Relaxed crystal structures

Rb2Li2HfTe4 (C222), relaxed in r2SCAN+rVV10:
{"group": "C222", "cell": {"a": 6.583, "b": 14.551, "c": 6.567}, "sites": [["Rb", "4k", 0.25, 0.25, 0.2566], ["Li", "2a", 0, 0, 0], ["Li", "2c", 0.5, 0, 0.5], ["Hf", "2b", 0, 0.5, 0], ["Te", "8l", 0.2403, 0.3941, 0.7601]]}

Li2HfTe3 (C2/m), relaxed in r2SCAN+rVV10:
{"group": "C2/m", "cell": {"a": 7.174, "b": 12.427, "c": 7.281, "beta": 109.22}, "sites": [["Hf", "4g", 0, 0.1667, 0], ["Li", "2b", 0, 0.5, 0], ["Li", "2c", 0, 0, 0.5], ["Li", "4h", 0, 0.6683, 0.5], ["Te", "4i", 0.2372, 0, 0.2445], ["Te", "8j", 0.2524, 0.3283, 0.2421]]}

Li2Hf3Te7 (R3), relaxed in r2SCAN+rVV10:
{"group": "R3", "cell": {"a": 10.711, "c": 20.955}, "sites": [["Li", "3a", 0, 0, -0.01], ["Li", "9b", 0.1939, 0.2431, 0.1584], ["Hf", "9b", 0.4272, 0.2856, -0.0063], ["Hf", "9b", 0.5848, 0.7263, -0.0072], ["Te", "9b", 0.8061, 0.7552, 0.0753], ["Te", "9b", 0.5201, 0.9019, 0.0739], ["Te", "3a", "2/3", "1/3", 0.0742], ["Te", "9b", 0.198, 0.2452, -0.0906], ["Te", "9b", 0.4729, 0.0974, -0.088], ["Te", "3a", "1/3", "2/3", -0.086]]}

Li2Hf3Te7 (R3), relaxed in r2SCAN:
{"group": "R3", "cell": {"a": 10.785, "c": 21.354}, "sites": [["Li", "3a", 0, 0, -0.01], ["Li", "9b", 0.1963, 0.2444, 0.1589], ["Hf", "9b", 0.4266, 0.2844, -0.0058], ["Hf", "9b", 0.5844, 0.7261, -0.0067], ["Te", "9b", 0.8058, 0.7555, 0.0742], ["Te", "9b", 0.5213, 0.9023, 0.0727], ["Te", "3a", "2/3", "1/3", 0.0724], ["Te", "9b", 0.1997, 0.2475, -0.0887], ["Te", "9b", 0.4732, 0.0966, -0.0855], ["Te", "3a", "1/3", "2/3", -0.084]]}

Rb2Hf3Te7 (P63/m), relaxed in r2SCAN+rVV10:
{"group": "P6_3/m", "cell": {"a": 10.88, "c": 17.534}, "sites": [["Rb", "2a", 0, 0, 0.25], ["Rb", "6h", 0.5283, 0.9319, 0.25], ["Hf", "12i", 0.4178, 0.2811, -0.0023], ["Te", "12i", 0.1955, 0.245, 0.0962], ["Te", "12i", 0.4768, 0.1038, 0.0937], ["Te", "4f", "1/3", "2/3", 0.0956]]}

Li2Hf4Te9 (P321), relaxed in r2SCAN+rVV10:
{"group": "P321", "cell": {"a": 12.12, "c": 6.849}, "sites": [["Li", "1b", 0, 0, 0.5], ["Li", "3f", 0.3318, 0, 0.5], ["Hf", "3e", 0.3266, 0, 0], ["Hf", "3e", 0.6756, 0, 0], ["Hf", "2d", "1/3", "2/3", 0.0091], ["Te", "6g", 0.1118, 0.2248, 0.2497], ["Te", "6g", 0.4463, 0.2248, 0.2496], ["Te", "6g", 0.4478, 0.8903, 0.2462]]}

Rb4Hf11Te24 (P-31m), relaxed in r2SCAN+rVV10:
{"group": "P-31m", "cell": {"a": 14.035, "c": 8.946}, "sites": [["Rb", "1b", 0, 0, 0.5], ["Rb", "3g", 0.5, 0, 0.5], ["Hf", "6i", 0.1615, 0.8385, 0], ["Hf", "3f", 0.5, 0, 0], ["Hf", "2c", "1/3", "2/3", 0], ["Te", "6k", 0.8259, 0, 0.1938], ["Te", "6k", 0.332, 0, 0.1916], ["Te", "12l", 0.3329, 0.5005, 0.1882]]}

Rb3LiHf11Te24 (P-1), relaxed in r2SCAN+rVV10:
{"group": "P-1", "cell": {"a": 14.032, "b": 14.032, "c": 15.769, "alpha": 81.28, "beta": 94.39, "gamma": 120.02}, "sites": [["Rb", "2i", 0.1686, 0.0005, 0.497], ["Rb", "2i", 0.4982, 0.6643, 0.5028], ["Rb", "2i", 0.8343, 0.3328, 0.5027], ["Li", "2i", 0.1662, 0.0862, 0.0159], ["Hf", "2i", 0.3298, 0.8857, 0.2136], ["Hf", "2i", 0.3305, 0.3755, 0.2154], ["Hf", "2i", 0.8406, 0.8853, 0.2177], ["Hf", "2i", 0.0059, 0.2136, 0.2161], ["Hf", "2i", 0.0027, 0.72, 0.2152], ["Hf", "2i", 0.4924, 0.2108, 0.214], ["Hf", "2i", 0.662, 0.0477, 0.2136], ["Hf", "2i", 0.1668, 0.5463, 0.2124], ["Hf", "2i", 0.6704, 0.5494, 0.2134], ["Hf", "2i", 0.4983, 0.7163, 0.2114], ["Hf", "2i", 0.8328, 0.3809, 0.2104], ["Te", "2i", 0.9965, 0.0301, 0.3255], ["Te", "2i", 0.1661, 0.861, 0.3221], ["Te", "2i", 0.3366, 0.1996, 0.3235], ["Te", "2i", 0.4986, 0.0288, 0.3267], ["Te", "2i", 0.1677, 0.3638, 0.3276], ["Te", "2i", 0.8337, 0.6953, 0.3272], ["Te", "2i", 0.5031, 0.5335, 0.3224], ["Te", "2i", 0.6639, 0.8628, 0.3237], ["Te", "2i", 0.333, 0.6952, 0.323], ["Te", "2i", 0.6689, 0.3636, 0.323], ["Te", "2i", -0.0006, 0.5271, 0.3226], ["Te", "2i", 0.8312, 0.1965, 0.3228], ["Te", "2i", 0.3405, 0.0668, 0.1046], ["Te", "2i", 0.1669, 0.2424, 0.1067], ["Te", "2i", 0.9939, 0.8944, 0.1071], ["Te", "2i", 0.8334, 0.0672, 0.1078], ["Te", "2i", 0.1657, 0.7327, 0.1059], ["Te", "2i", 0.5, 0.4001, 0.1064], ["Te", "2i", 0.833, 0.5663, 0.1053], ["Te", "2i", 0.6665, 0.2328, 0.1052], ["Te", "2i", 0.0001, 0.4, 0.1055], ["Te", "2i", 0.6652, 0.7318, 0.1072], ["Te", "2i", 0.3334, 0.5674, 0.1056], ["Te", "2i", 0.5002, 0.9004, 0.105]]}

Rb7LiHf22Te48 (P1), relaxed in r2SCAN+rVV10:
{"group": "P1", "cell": {"a": 14.031, "b": 14.043, "c": 15.722, "alpha": 94.3, "beta": 81.56, "gamma": 119.93}, "sites": [["Li", "1a", 0.0009, 0.0007, 0.0006], ["Rb", "1a", 0.9214, 0.0011, 0.4977], ["Rb", "1a", 0.5624, 0.833, 0.5013], ["Rb", "1a", 0.0839, 0.8147, 0.5028], ["Rb", "1a", 0.1055, 0.3562, 0.502], ["Rb", "1a", 0.5952, 0.521, 0.4989], ["Rb", "1a", 0.3997, 0.1539, 0.4997], ["Rb", "1a", 0.7608, 0.3265, 0.4986], ["Hf", "1a", 0.1253, 0.8331, 0.2122], ["Hf", "1a", 0.1333, 0.3278, 0.2129], ["Hf", "1a", 0.6385, 0.8409, 0.2127], ["Hf", "1a", 0.8028, 0.1635, 0.2138], ["Hf", "1a", 0.8023, 0.6747, 0.2134], ["Hf", "1a", 0.2915, 0.1634, 0.2135], ["Hf", "1a", 0.4649, -0.0005, 0.21], ["Hf", "1a", 0.9673, 0.5006, 0.2102], ["Hf", "1a", 0.4658, 0.5016, 0.2103], ["Hf", "1a", 0.2996, 0.6673, 0.2079], ["Hf", "1a", 0.6318, 0.3339, 0.2143], ["Hf", "1a", 0.8743, 0.162, 0.7859], ["Hf", "1a", 0.8718, 0.6718, 0.786], ["Hf", "1a", 0.3596, 0.1614, 0.7866], ["Hf", "1a", 0.1956, 0.8358, 0.7892], ["Hf", "1a", 0.1977, 0.3274, 0.787], ["Hf", "1a", 0.7105, 0.8358, 0.7849], ["Hf", "1a", 0.5319, -0.0024, 0.7889], ["Hf", "1a", 0.0358, 0.4985, 0.7922], ["Hf", "1a", 0.5353, 0.4998, 0.7888], ["Hf", "1a", 0.7008, 0.3306, 0.7884], ["Hf", "1a", 0.3671, 0.6685, 0.7926], ["Te", "1a", 0.7715, 0.0014, 0.3277], ["Te", "1a", 0.9461, 0.8252, 0.3266], ["Te", "1a", 0.123, 0.1762, 0.3273], ["Te", "1a", 0.2776, -0.0031, 0.3228], ["Te", "1a", 0.9511, 0.3349, 0.3233], ["Te", "1a", 0.6134, 0.6705, 0.3231], ["Te", "1a", 0.2867, 0.5071, 0.321], ["Te", "1a", 0.4416, 0.8337, 0.3207], ["Te", "1a", 0.1151, 0.6624, 0.3209], ["Te", "1a", 0.4483, 0.3373, 0.3245], ["Te", "1a", 0.7831, 0.5, 0.324], ["Te", "1a", 0.6105, 0.1649, 0.324], ["Te", "1a", 0.2189, -0.0029, 0.6783], ["Te", "1a", 0.0566, 0.1716, 0.6745], ["Te", "1a", 0.8763, 0.8195, 0.6702], ["Te", "1a", 0.7192, 0.0002, 0.6748], ["Te", "1a", 0.0532, 0.6608, 0.6785], ["Te", "1a", 0.3868, 0.3341, 0.6747], ["Te", "1a", 0.7184, 0.4957, 0.6762], ["Te", "1a", 0.5532, 0.1636, 0.6758], ["Te", "1a", 0.8888, 0.3342, 0.6785], ["Te", "1a", 0.5485, 0.6654, 0.6789], ["Te", "1a", 0.2231, 0.5054, 0.6807], ["Te", "1a", 0.3822, 0.8317, 0.68], ["Te", "1a", 0.154, -0.0001, 0.1073], ["Te", "1a", 0.9836, 0.1717, 0.1079], ["Te", "1a", 0.8108, 0.8292, 0.1072], ["Te", "1a", 0.6518, 0.0026, 0.1033], ["Te", "1a", 0.9811, 0.666, 0.1032], ["Te", "1a", 0.3176, 0.3323, 0.1034], ["Te", "1a", 0.6502, 0.4997, 0.1065], ["Te", "1a", 0.4836, 0.1683, 0.1064], ["Te", "1a", 0.815, 0.3327, 0.1069], ["Te", "1a", 0.4849, 0.6674, 0.1035], ["Te", "1a", 0.1492, 0.4987, 0.1035], ["Te", "1a", 0.3166, 0.8347, 0.1032], ["Te", "1a", 0.8469, -0.0016, 0.8924], ["Te", "1a", 0.0138, 0.8261, 0.895], ["Te", "1a", 0.1909, 0.1739, 0.8945], ["Te", "1a", 0.3492, 0.0007, 0.8966], ["Te", "1a", 0.0162, 0.3296, 0.8975], ["Te", "1a", 0.6851, 0.6671, 0.8949], ["Te", "1a", 0.3523, 0.5, 0.8954], ["Te", "1a", 0.5202, 0.8353, 0.8953], ["Te", "1a", 0.1824, 0.6663, 0.8987], ["Te", "1a", 0.5177, 0.3328, 0.8937], ["Te", "1a", 0.8488, 0.4976, 0.8948], ["Te", "1a", 0.684, 0.1648, 0.8934]]}
